Relaxed surfaces of Y3Si2As (Pmmn)

Miller indices refer to the conventional cell with roughly a = 4.2 Å, b = 3.9 Å, c = 16.4 Å. A slab's termination, or an adsorbate's site, needn't be the most stable one. Unless it was free, the lattice is the bulk crystal's, which may come from another functional.

A (111) slab (8 As, 16 Si and 24 Y atoms), relaxed in r2SCAN:
48
Lattice="5.7704 0 0 2.659 16.7663 0 0 0 25.449" pbc="T T F"
Si 3.962 4.339 7.743
Y 1.052 4.957 7.819
As 6.875 7.703 8.089
Si 8.139 15.663 8.161
Y 3.98 7.624 8.353
Y 5.235 16.375 8.35
As 3.994 10.505 8.522
Y 5.387 1.852 8.764
Si 2.524 2.628 8.771
Y 6.875 10.46 8.783
Y 3.881 13.234 9.169
Si 6.744 13.957 9.188
Si 1.21 3.898 10.555
Y 4.087 4.529 10.66
Si 5.423 15.197 10.995
Y 1.226 7.156 11.059
As 4.114 7.266 11.113
Y 2.531 15.912 11.103
Y 2.765 1.388 11.512
As 7.005 9.999 11.526
Y 4.12 10.112 11.5
Si 5.651 2.083 11.652
Y 7.001 12.768 11.948
Si 4.117 13.341 12.064
Si 4.313 3.426 13.385
Y 1.428 3.998 13.501
Si 2.778 14.683 13.797
Y 4.309 6.654 13.949
As 1.424 6.767 13.923
Y 5.665 15.378 13.937
Y 5.898 0.854 14.346
As 4.315 9.5 14.336
Y 7.204 9.611 14.39
Si 3.006 1.569 14.454
Y 4.342 12.237 14.789
Si 7.22 12.868 14.894
Si 1.686 2.809 16.261
Y 4.549 3.532 16.28
Y 1.555 6.307 16.666
Si 5.906 14.138 16.678
Y 3.042 14.914 16.685
As 4.435 6.262 16.927
Y 3.195 0.391 17.099
Y 4.45 9.143 17.096
Si 0.291 1.103 17.288
As 1.554 9.063 17.36
Y 7.377 11.809 17.63
Si 4.467 12.427 17.706

A (001) slab (2 As, 4 Si and 6 Y atoms), relaxed in r2SCAN with the first 4 atoms held:
12
Lattice="3.9171 0 0 0 4.2372 0 0 0 29.101" pbc="T T F"
Y 2.938 3.178 12.874
Si 0.979 1.059 13.574
Si 2.938 1.059 15.182
Y 0.979 3.178 15.804
Y 2.938 1.059 7.68
Si 0.979 3.178 8.251
Si 2.938 3.178 9.876
Y 0.979 1.059 10.56
Y 2.938 1.059 18.589
As 0.979 3.178 18.578
Y 0.979 3.178 21.392
As 2.938 1.059 21.534

A (001) slab (2 As, 4 Si and 6 Y atoms), relaxed in r2SCAN:
12
Lattice="3.9171 0 0 0 4.2372 0 0 0 29.0102" pbc="T T F"
As 2.938 1.059 7.588
Y 0.979 3.178 7.911
Y 2.938 1.059 10.428
Si 0.979 3.178 11.048
Si 2.938 3.178 12.667
Y 0.979 1.059 13.352
Y 2.938 3.178 15.658
Si 0.979 1.059 16.344
Si 2.938 1.059 17.962
Y 0.979 3.178 18.582
Y 2.938 1.059 21.099
As 0.979 3.178 21.422

A (112) slab (8 As, 16 Si and 24 Y atoms), relaxed in r2SCAN:
48
Lattice="5.7704 0 0 -0.4524 17.4908 0 0 0 26.6084" pbc="T T F"
Si 0.882 6.117 7.737
Y 3.726 6.71 7.92
Y 2.301 3.589 8.321
Si 5.191 4.294 8.457
As 3.785 9.358 8.629
Y 0.891 9.211 8.875
As 0.908 12.007 9.512
Y 3.792 11.951 9.774
Si 5.078 17.081 9.98
Y 2.619 0.276 10.322
Si 3.878 5.162 10.416
Y 0.994 5.763 10.649
Y 0.802 14.567 10.624
Si 3.668 15.253 10.726
Y 5.437 2.487 10.846
Si 2.557 3.116 11.116
Y 3.893 8.3 11.464
As 1.013 8.391 11.533
As 3.91 11.018 12.397
Y 1.023 11.132 12.386
Si 2.34 16.195 12.753
Y 5.211 16.899 12.924
Si 1.19 4.222 13.115
Y 4.069 4.768 13.319
Y 3.908 13.669 13.29
Si 1.017 14.214 13.493
Y 2.766 1.538 13.685
Si 5.637 2.242 13.856
Y 1.184 7.304 14.222
As 4.067 7.418 14.212
As 1.193 10.046 15.076
Y 4.084 10.137 15.144
Si -0.35 15.321 15.493
Y 2.54 15.949 15.763
Si 4.309 3.184 15.883
Y 1.405 3.87 15.985
Y 1.212 12.674 15.959
Si 4.099 13.274 16.192
Y 0.04 0.67 16.287
Si 2.899 1.355 16.628
Y 4.185 6.486 16.835
As 1.299 6.429 17.096
Y 1.316 9.226 17.734
As 4.192 9.079 17.98
Si 2.786 14.143 18.151
Y -0.094 14.848 18.287
Y 4.251 11.727 18.689
Si 1.325 12.32 18.871

A (110) slab (8 As, 16 Si and 24 Y atoms), relaxed in r2SCAN with the first 24 atoms held:
48
Lattice="5.7704 0 0 0 16.5177 0 0 0 25.3671" pbc="T T F"
Y 0.113 1.147 10.526
Si 2.998 1.847 10.526
Si 0.113 14.671 10.526
Y 2.998 15.371 10.526
Si 1.669 3.456 11.964
Y 4.554 4.077 11.964
Y 1.669 6.794 11.964
As 4.554 6.855 11.964
As 1.669 9.663 11.964
Y 4.554 9.724 11.964
Y 1.669 12.441 11.964
Si 4.554 13.062 11.964
Y 3.224 1.147 13.403
Si 0.339 1.847 13.403
Si 3.224 14.671 13.403
Y 0.339 15.371 13.403
Si 4.78 3.456 14.841
Y 1.895 4.077 14.841
Y 4.78 6.794 14.841
As 1.895 6.855 14.841
Y 1.895 9.724 14.841
As 4.78 9.663 14.841
Y 4.78 12.441 14.841
Si 1.895 13.062 14.841
Y 2.798 1.119 7.744
Si 5.702 1.868 7.684
Si 2.817 14.65 7.684
Y 5.683 15.399 7.744
As 1.537 6.855 8.933
As 4.422 9.663 8.933
Si 4.313 3.395 8.998
Si 1.428 13.123 8.998
Y 1.447 4.083 9.107
Y 4.332 12.435 9.107
Y 4.417 6.834 9.185
Y 1.532 9.684 9.185
Y 0.61 1.154 16.231
Y 3.495 15.364 16.231
Si 3.474 1.902 16.372
Si 0.589 14.616 16.372
Y 2.014 6.804 17.61
Y 4.899 9.714 17.61
Si 2.035 3.419 17.673
Y 4.943 4.074 17.686
Y 2.058 12.443 17.686
Si 4.92 13.098 17.673
As 4.889 6.84 17.867
As 2.004 9.677 17.867

A (113) slab (10 As, 20 Si and 30 Y atoms), relaxed in r2SCAN:
60
Lattice="5.7704 0 0 2.2066 18.6358 0 0 0 29.9458" pbc="T T F"
Si 3.53 8.405 7.718
Y 4.976 5.86 8.025
Y 6.384 8.989 8.003
Si 2.064 6.485 8.198
As 6.447 11.511 9.09
Y 3.552 11.33 9.311
Si 6.541 7.145 10.278
Y 2.314 4.515 10.36
As 3.572 13.981 10.376
Y 3.647 7.696 10.572
Y 6.453 13.903 10.617
Si 5.223 5.072 10.712
Si 5.526 0.246 11.563
Y 6.571 10.049 11.753
As 3.693 10.152 11.822
Y 3.459 16.324 11.865
Y 2.613 0.871 11.985
Si 6.326 16.972 12.047
Si 3.855 5.713 12.741
Y 5.427 2.983 12.829
Y 0.984 6.27 13.061
As 6.588 12.602 13.071
Y 3.702 12.694 13.117
Si 2.547 3.579 13.154
Si 5.001 17.638 14.192
Y 3.876 8.682 14.315
As 6.76 8.743 14.331
Y 6.569 15.06 14.395
Y 7.869 18.3 14.46
Si 3.675 15.576 14.669
Si 1.19 4.391 15.277
Y 2.767 1.668 15.486
Y 4.067 4.907 15.55
As 3.876 11.224 15.615
Y 6.76 11.286 15.631
Si 5.635 2.33 15.754
Y 1.164 7.274 16.829
Si 2.319 16.389 16.792
As 4.048 7.366 16.875
Y 3.882 13.697 16.884
Y 5.209 16.985 17.117
Si 6.781 14.255 17.205
Si 4.31 2.996 17.898
Y 5.816 0.46 17.961
Y 1.407 3.644 18.081
As 1.173 9.815 18.124
Y 4.065 9.918 18.193
Si 2.903 1.085 18.383
Si 5.413 14.896 19.234
Y 4.183 6.064 19.329
Y 6.989 12.271 19.374
As 1.293 5.987 19.569
Y 2.552 15.452 19.586
Si 4.095 12.822 19.668
Y 1.314 8.638 20.635
As 4.189 8.457 20.856
Si 2.802 13.483 21.748
Y 4.252 10.978 21.943
Y 5.66 14.107 21.921
Si 7.106 11.562 22.228

A (121) slab (12 As, 24 Si and 36 Y atoms), relaxed in r2SCAN:
72
Lattice="9.3359 0 0 -3.8462 16.6131 0 0 0 25.9168" pbc="T T F"
As 2.491 9.368 7.766
Y 2.494 12.143 7.791
Y 4.401 0.735 8.158
Y 2.606 6.628 8.321
Si 0.642 14.312 8.324
Si 2.569 2.98 8.567
Si 5.118 12.892 8.555
Si 7.078 1.622 8.793
Y 5.103 9.594 8.946
As 5.242 6.691 8.956
Y 3.301 15.25 9.228
Y -1.421 12.414 9.32
Y 5.196 3.902 9.432
Y 0.547 1.072 9.649
As -1.467 9.616 9.595
Y -1.526 6.822 10.129
Si -3.29 14.55 10.081
Si 7.964 3.311 10.309
Si 1.354 13.059 10.272
Si 3.291 1.781 10.549
Y 1.309 9.719 10.46
As 1.298 6.862 10.749
Y -0.543 15.409 10.903
Y 1.383 4.086 11.081
Y 4.096 12.483 11.258
Y 6.042 1.155 11.52
As 4.072 9.72 11.536
Y 4.122 6.856 11.77
Si 2.21 14.81 11.897
Si 4.124 3.607 12.123
Si -2.475 13.226 12.073
Si 8.796 1.966 12.296
Y 6.859 9.953 12.367
As 6.839 7.084 12.721
Y 4.955 15.614 12.653
Y 6.868 4.289 12.905
Y 0.265 12.704 13.012
As 0.294 9.909 13.196
Y 2.178 1.38 13.263
Y 0.274 7.04 13.549
Si -1.663 15.028 13.621
Si 0.272 3.767 13.844
Si 3.009 13.387 13.794
Si 4.923 2.183 14.02
Y 3.011 10.138 14.147
As 3.061 7.273 14.381
Y 1.091 15.838 14.396
Y 3.038 4.511 14.659
Y 5.751 12.907 14.836
Y 7.676 1.585 15.014
As 5.836 10.132 15.168
Si 3.842 15.213 15.367
Y 5.824 7.274 15.457
Si 5.779 3.935 15.645
Si -0.831 13.682 15.608
Si 1.088 2.443 15.836
Y -0.677 10.172 15.788
As -0.736 7.377 16.322
Y -2.749 15.922 16.268
Y 1.937 13.092 16.485
Y -0.781 4.579 16.597
Y 3.832 1.744 16.689
Y 2.03 7.4 16.971
As 1.891 10.303 16.961
Si 0.055 15.372 17.124
Si 2.015 4.102 17.362
Si 4.564 14.014 17.35
Si 6.491 2.682 17.593
Y 4.527 10.366 17.596
Y 2.732 16.258 17.759
Y 4.639 4.851 18.125
As 4.642 7.626 18.15

A (122) slab (12 As, 24 Si and 36 Y atoms), relaxed in r2SCAN:
72
Lattice="9.3359 0 0 1.6435 16.8961 0 0 0 25.4757" pbc="T T F"
Y 9.169 8.609 7.804
Y 9.936 16.843 7.911
As 9.111 5.969 8.038
Si 6.392 2.034 8.085
Y 2.515 11.778 8.148
As 2.468 8.995 8.345
Si 1.587 0.951 8.438
Si 9.986 13.909 8.459
Y 8.978 3.274 8.735
Si 5.146 12.511 8.83
Y 2.379 6.196 9.204
Y 3.322 14.936 9.246
Y 4.364 0.471 9.387
Y 5.059 9.28 9.558
Si 2.454 2.807 9.736
Y 7.941 12.164 9.651
As 5.13 6.45 9.827
As 7.897 9.38 10.13
Si 7.15 1.261 10.202
Si 6.062 14.332 10.177
Y 5.23 3.694 10.337
Si 1.376 12.852 10.535
Y 7.909 6.504 10.702
Y 8.806 15.26 10.898
Y 1.358 9.65 11.145
Y 0.546 0.796 11.19
Si 7.95 3.275 11.475
Y 4.107 12.41 11.564
As 1.332 6.822 11.711
Si 3.303 1.717 11.849
Si 2.217 14.799 11.924
As 4.084 9.696 12.128
Y 1.354 4.077 12.204
Si 6.865 13.225 12.307
Y 4.101 6.867 12.573
Y 4.959 15.681 12.583
Y 6.021 1.215 12.892
Y 6.878 10.03 12.903
Si 4.114 3.671 13.169
As 6.895 7.2 13.347
Y 9.625 12.819 13.271
Si 8.762 2.097 13.552
Si 7.676 15.179 13.627
As 9.648 10.074 13.765
Y 6.872 4.486 13.912
Si 3.029 13.621 14
Y 9.621 7.246 14.331
Y 10.433 16.1 14.286
Y 2.174 1.636 14.577
Y 3.071 10.392 14.774
Si 9.604 4.044 14.94
Y 5.749 13.202 15.139
Si 4.918 2.564 15.298
As 3.082 7.516 15.346
Si 3.83 15.635 15.274
As 5.849 10.446 15.649
Si 8.525 14.089 15.74
Y 3.038 4.732 15.825
Y 5.92 7.616 15.918
Y 6.616 16.425 16.089
Y 7.658 1.96 16.23
Y 8.6 10.7 16.272
Si 5.834 4.385 16.646
Y 2.001 13.622 16.741
Si 0.994 2.988 17.016
Si 9.392 15.945 17.038
As 8.512 7.901 17.131
Y 8.465 5.118 17.328
As 1.868 10.927 17.437
Si 4.587 14.862 17.39
Y 1.044 0.053 17.565
Y 1.81 8.287 17.671

A (131) slab (18 As, 36 Si and 54 Y atoms), relaxed in r2SCAN:
108
Lattice="13.3014 0 0 -4.0493 16.5648 0 0 0 27.1282" pbc="T T F"
As 2.818 9.491 7.684
Y 2.756 12.264 7.791
Y 4.753 0.874 8.077
Si 0.819 14.393 8.143
Y 2.899 6.745 8.166
Si 2.837 3.067 8.296
Y -1.293 12.45 8.847
As -1.346 9.621 8.907
Si 5.23 13.027 8.934
Y 0.766 1.073 9.112
Si 7.295 1.774 9.094
As 5.395 6.807 9.184
Y 5.218 9.708 9.225
Y -1.271 6.893 9.403
Si -3.296 14.516 9.382
Y 3.31 15.336 9.43
Si 12.041 3.182 9.528
Y 5.309 4.005 9.545
Y 7.901 12.548 10.029
Si 1.29 13.083 10.129
As 7.868 9.739 10.225
Y 1.253 9.773 10.216
Y 9.956 1.225 10.283
Si 3.322 1.836 10.331
As 1.293 6.892 10.421
Si 5.923 14.648 10.617
Y -0.717 15.409 10.587
Y 1.31 4.095 10.668
Y 7.779 6.93 10.674
Si 7.947 3.422 10.766
Si -2.757 13.195 11.324
Y 10.524 9.881 11.422
Si 12.59 1.951 11.516
Y 3.872 12.518 11.471
Y 5.913 1.2 11.643
As 10.494 6.996 11.667
As 3.847 9.743 11.654
Y 3.897 6.872 11.85
Y 8.546 15.516 11.778
Y 10.574 4.204 11.901
Si 1.886 14.797 11.926
Si 3.896 3.615 12.07
Y -0.161 12.62 12.637
Si 6.498 13.27 12.644
Y 1.884 1.325 12.837
Si 8.535 2.022 12.793
As -0.159 9.845 12.795
Y 6.502 9.971 12.836
Y -0.107 6.985 13.036
As 6.471 7.097 13.117
Si -2.168 14.901 13.109
Y 4.481 15.609 13.065
Y 6.5 4.297 13.227
Si -0.127 3.71 13.25
Y 9.109 12.738 13.902
Si 2.434 13.324 13.878
Si 4.475 2.134 14.019
As 9.138 9.938 14.011
Y 11.128 1.426 14.064
Y 2.414 10.05 14.093
Y 9.106 7.063 14.292
As 2.466 7.19 14.333
Si 7.074 15.013 14.335
Y 0.423 15.71 14.292
Si 9.11 3.765 14.484
Y 2.468 4.415 14.491
Si -1.589 13.42 15.058
Si 0.421 2.238 15.202
Y 5.034 12.83 15.227
Y -1.589 10.163 15.278
Y 7.063 1.519 15.351
As -1.54 7.292 15.474
As 5.115 10.039 15.461
Y -3.606 15.835 15.485
Si 3.019 15.084 15.612
Y 11.736 4.517 15.658
Y 5.084 7.153 15.706
Si 5.064 3.84 15.804
Si 7.662 13.612 16.362
Y 3.024 1.626 16.541
Si 9.685 2.387 16.511
Y 7.829 10.105 16.455
Y 0.997 12.94 16.46
As 1.014 10.143 16.707
Si -1.015 15.199 16.798
Y 5.652 15.809 16.845
Y 1.054 7.262 16.912
As 7.741 7.296 16.903
Si 1.018 3.952 16.999
Y 7.707 4.487 17.099
Y -3.002 13.03 17.584
Si 3.568 13.853 17.6
Y 12.298 1.698 17.699
Si 5.603 2.519 17.747
Y 3.578 10.142 17.725
Y 10.39 7.327 17.904
As 10.213 10.228 17.944
Si 8.314 15.261 18.035
Y 1.541 15.961 18.016
Si 10.378 4.008 18.194
As 3.653 7.414 18.221
Y 3.6 4.585 18.281
Si -0.53 13.968 18.833
Si 1.488 2.642 18.985
Y -0.592 10.29 18.962
Y -2.446 16.161 19.051
Y -0.449 4.771 19.337
As -0.511 7.544 19.444

A (132) slab (18 As, 36 Si and 54 Y atoms), relaxed in r2SCAN:
108
Lattice="13.3014 0 0 5.2028 16.7052 0 0 0 26.7468" pbc="T T F"
Y 0.76 0.789 7.856
Si 12.051 2.774 7.898
Y 7.961 12.406 7.984
As 7.969 9.648 8.069
Si 6.029 14.528 8.195
Y 14.64 9.446 8.367
As 14.63 6.792 8.477
Y 8.042 6.934 8.733
Si 3.25 1.835 8.792
Y 9.962 1.089 8.901
Y 14.499 4.064 8.974
Si 7.976 3.273 9.111
Y 17.223 12.711 9.068
Si 10.448 13.235 9.058
As 3.846 9.876 9.273
Si 15.214 14.745 9.424
Y 8.529 15.572 9.394
Y 10.372 9.959 9.576
As 10.546 7.089 9.718
Y 5.903 1.387 10.03
Y 3.73 7.02 9.968
Si 12.579 1.939 10.059
Y 10.571 4.291 10.102
Y 13.114 12.879 10.221
Si 3.871 3.622 10.311
Si 6.509 13.369 10.275
Y 6.462 10.089 10.6
As 13.097 10.059 10.562
Si 11.135 14.989 10.618
Y 17.795 15.716 10.561
As 6.435 7.242 10.96
Y 13.123 7.153 11.028
Si 8.537 2.218 11.194
Y 1.863 1.455 11.376
Y 6.509 4.482 11.399
Si 15.752 13.566 11.473
Si 13.139 3.875 11.565
Y 9.09 12.926 11.635
Y 13.749 15.94 11.724
Y 15.759 10.32 11.903
Si 7.098 15.228 11.923
As 9.067 10.177 12.01
Y 9.134 7.323 12.321
Si 4.479 2.375 12.446
As 2.416 7.459 12.364
Y 11.129 1.679 12.547
Y 2.441 4.676 12.699
Si 9.125 4.094 12.762
Y 5.046 13.113 12.811
Si 11.711 13.757 12.751
Y 9.69 16.127 12.976
Si 16.34 15.435 13.087
As 5.043 10.363 13.174
Y 11.716 10.486 13.179
Y 5.046 7.524 13.567
As 11.719 7.647 13.573
Si 13.723 2.575 13.66
Y 7.072 1.883 13.771
Y 11.716 4.897 13.936
Si 5.051 4.253 13.996
Y 14.32 13.334 14.048
Si 7.637 13.916 13.985
Y 5.633 16.331 14.2
Si 12.283 15.635 14.301
As 14.346 10.551 14.383
Y 7.628 10.687 14.426
As 7.695 7.833 14.737
Si 9.664 2.782 14.823
Y 14.304 7.69 14.844
Y 3.013 2.07 15.023
Y 7.672 5.084 15.112
Si 16.924 14.135 15.182
Si 14.311 4.444 15.274
Y 10.253 13.528 15.347
Y 14.899 16.555 15.371
Si 8.225 15.792 15.553
Y 3.639 10.857 15.719
As 10.327 10.768 15.787
Si 5.627 3.021 16.129
Y 10.3 7.921 16.147
Y 12.268 2.294 16.186
As 3.665 7.951 16.184
Si 12.89 14.389 16.436
Si 10.253 4.641 16.472
Y 3.648 5.131 16.526
Y 6.191 13.719 16.644
Si 17.485 16.071 16.688
Y 10.859 16.623 16.717
Y 13.032 10.99 16.779
As 6.216 10.921 17.029
Y 6.39 8.051 17.171
Si 1.548 3.265 17.323
Y 8.233 2.438 17.352
As 12.916 8.134 17.474
Si 8.785 14.737 17.636
Si 6.314 4.775 17.689
Y 12.84 5.299 17.679
Y 1.597 0.215 17.845
Y 15.564 13.946 17.773
Y 8.72 11.076 18.013
Si 13.512 16.175 17.954
As 15.433 11.218 18.269
Y 15.423 8.564 18.379
Si 10.733 3.483 18.551
As 8.793 8.362 18.678
Y 8.8 5.604 18.763
Si 18.013 15.236 18.849
Y 10.799 0.516 18.891
